Relaxed point defects in InS (Pnnm)

Each is one defect in a periodic cell, named by the atoms that it adds and removes. Nearby atoms may have rearranged, and its site needn't be the most stable one. Unless it was free, the lattice is the bulk crystal's, which may come from another functional.

Zn in place of one In atom (In23S24Zn, charge +1), relaxed in r2SCAN:
48
Lattice="9.4061 0 3.9639 4.703 10.6585 0 0 0 11.8916" pbc="T T T"
S 2.192 1.692 2
In 3.013 4.085 2.044
S 7.167 9.008 1.968
In 6.569 6.582 2.086
In 13.075 8.722 3.945
In 0.582 1.286 3.956
In 5.299 1.27 4.008
S 4.521 3.668 4.013
S 9.119 3.759 3.987
S 4.912 6.983 3.969
S 9.602 7.076 3.973
In 4.189 9.381 3.993
In 8.721 9.451 3.954
S 7.187 8.978 5.942
S 6.881 1.625 5.98
S 2.137 1.682 5.978
In 7.586 4.03 5.98
In 2.906 4.068 5.959
In 11.009 6.498 6.027
In 6.446 6.566 5.963
S 11.875 8.945 6.023
In 5.293 1.268 7.946
S 4.516 3.669 7.904
S 9.189 3.656 7.919
In 4.197 9.384 7.879
In 8.732 9.439 7.933
In 0.582 1.29 7.986
S 4.911 6.984 7.955
S 9.526 7.028 7.994
In 6.591 6.591 9.826
S 6.844 1.661 9.942
In 7.648 4.027 9.908
In 3.005 4.081 9.873
In 11.161 6.614 9.923
S 7.143 9.029 9.9
S 11.979 8.985 9.898
S 2.179 1.689 9.965
In 5.288 1.256 11.93
Zn 1.146 2.065 11.935
S 4.496 3.649 11.9
S 9.173 3.658 11.91
S 5.054 6.798 11.896
S 9.534 7.04 11.857
In 8.712 9.442 11.875
In 11.017 6.502 13.812
S 11.878 8.943 13.763
S 6.856 1.63 13.913
In 7.605 4.012 13.874

Zn in place of one In atom (In23S24Zn, atomic moments summing to 0.6 μB), relaxed in r2SCAN:
48
Lattice="9.4061 0 3.9639 4.703 10.6585 0 0 0 11.8916" pbc="T T T"
S 2.113 1.662 1.976
In 2.926 4.051 2.006
In 6.466 6.572 2.01
S 7.209 8.976 1.975
In 5.292 1.247 3.99
S 4.461 3.629 3.982
S 9.124 3.654 3.975
S 4.904 6.992 3.984
S 9.618 7.02 3.981
In 8.783 9.393 3.96
In 11.185 6.601 5.949
S 7.224 8.961 5.94
S 11.97 8.998 5.929
S 2.117 1.66 5.977
S 6.835 1.651 5.985
In 2.892 4.043 5.952
In 7.605 4.04 5.957
In 6.45 6.569 5.964
In 9.961 1.261 7.934
S 4.453 3.64 7.925
S 9.164 3.646 7.93
S 4.901 6.993 7.945
S 9.629 7.013 7.933
In 8.778 9.384 7.924
In 13.515 9.382 7.929
In 0.556 1.261 7.974
In 5.262 1.253 7.951
S 6.825 1.658 9.939
In 2.912 4.049 9.901
In 7.616 4.036 9.913
In 6.46 6.567 9.914
In 11.16 6.59 9.928
S 7.212 8.966 9.906
S 11.945 8.974 9.897
S 2.114 1.652 9.975
In 5.264 1.262 11.925
Zn 0.915 1.725 11.924
S 4.456 3.646 11.892
S 9.162 3.645 11.898
S 4.93 6.955 11.91
S 9.625 7.024 11.922
In 4.18 9.363 11.885
In 8.768 9.4 11.89
In 13.511 9.383 11.874
S 6.835 1.659 13.896
In 7.616 4.043 13.882
In 11.177 6.602 13.899
S 11.976 8.995 13.873

Zn in place of one In atom (In47S48Zn, charge -1), relaxed in r2SCAN:
96
Lattice="9.4061 -10.6585 0 9.4061 10.6585 0 9.4061 0 11.8916" pbc="T T T"
Zn 10.119 -9.268 0.001
S 9.224 -7.068 -0.001
S 4.898 -3.668 0
S 9.597 -3.674 0.002
S 14.303 -3.678 0.001
In 5.257 1.283 0.001
In 9.976 1.278 0.002
In 14.692 1.271 0.002
S 4.505 3.691 -0.001
S 9.576 7.079 0
S 11.538 -9.014 1.911
In 7.673 -6.615 1.943
In 12.309 -6.634 1.973
In 6.48 -4.073 1.975
In 11.177 -4.068 1.983
In 15.908 -4.019 1.97
S 7.246 -1.657 1.982
S 11.947 -1.659 1.977
S 16.663 -1.633 1.953
S 6.849 1.658 1.98
S 11.547 1.655 1.988
S 16.235 1.661 1.995
In 7.621 4.066 1.984
In 12.317 4.066 1.979
In 11.132 6.609 1.951
S 11.961 8.998 1.992
In 18.2 -1.258 3.933
In 19.413 1.265 3.895
S 13.898 -6.979 3.961
S 9.597 -3.673 3.968
S 14.314 -3.679 3.96
In 8.816 -1.273 3.966
In 13.531 -1.281 3.955
In 5.268 1.279 3.961
In 9.983 1.273 3.982
In 14.665 1.28 3.962
S 9.2 3.673 3.97
S 13.883 3.68 3.969
S 18.619 3.669 3.954
S 9.587 6.994 3.961
S 14.315 6.977 3.965
In 13.536 9.378 3.962
In 12.318 -6.605 5.936
In 15.881 -4.058 5.945
S 7.243 -1.654 5.946
S 11.957 -1.657 5.941
S 16.648 -1.652 5.939
S 21.364 -1.656 5.943
S 16.243 1.655 5.946
S 20.954 1.651 5.926
In 17.04 4.049 5.929
In 11.163 6.607 5.937
In 17.038 -6.61 5.959
In 11.165 -4.053 5.956
S 6.838 1.653 5.951
S 11.547 1.651 5.971
In 12.314 4.054 5.952
In 15.88 6.599 5.95
In 14.667 -9.378 7.934
S 13.886 -6.978 7.92
S 18.617 -6.99 7.933
S 9.588 -3.666 7.93
S 14.314 -3.681 7.93
S 19.002 -3.673 7.927
In 13.536 -1.28 7.923
In 18.222 -1.272 7.92
In 22.938 -1.279 7.93
In 14.673 1.279 7.935
In 19.391 1.273 7.913
S 13.896 3.679 7.927
S 18.608 3.673 7.918
S 14.311 6.98 7.934
In 8.793 -1.26 7.954
In 10.002 1.264 7.999
S 16.236 -8.996 9.901
In 17.08 -6.613 9.947
In 15.887 -4.073 9.917
In 20.582 -4.067 9.912
S 11.962 -1.661 9.893
S 16.652 -1.656 9.905
S 21.355 -1.658 9.908
S 16.255 1.659 9.915
S 20.954 1.657 9.907
In 12.306 4.023 9.916
In 17.027 4.067 9.903
In 21.725 4.067 9.909
In 15.907 6.639 9.922
In 20.538 6.609 9.941
S 16.662 9.026 9.932
S 11.537 1.643 9.981
In 13.505 -1.265 11.889
In 18.223 -1.273 11.889
In 22.938 -1.276 11.889
S 18.604 3.682 11.889
S 23.297 3.672 11.89
In 18.366 9.643 11.889
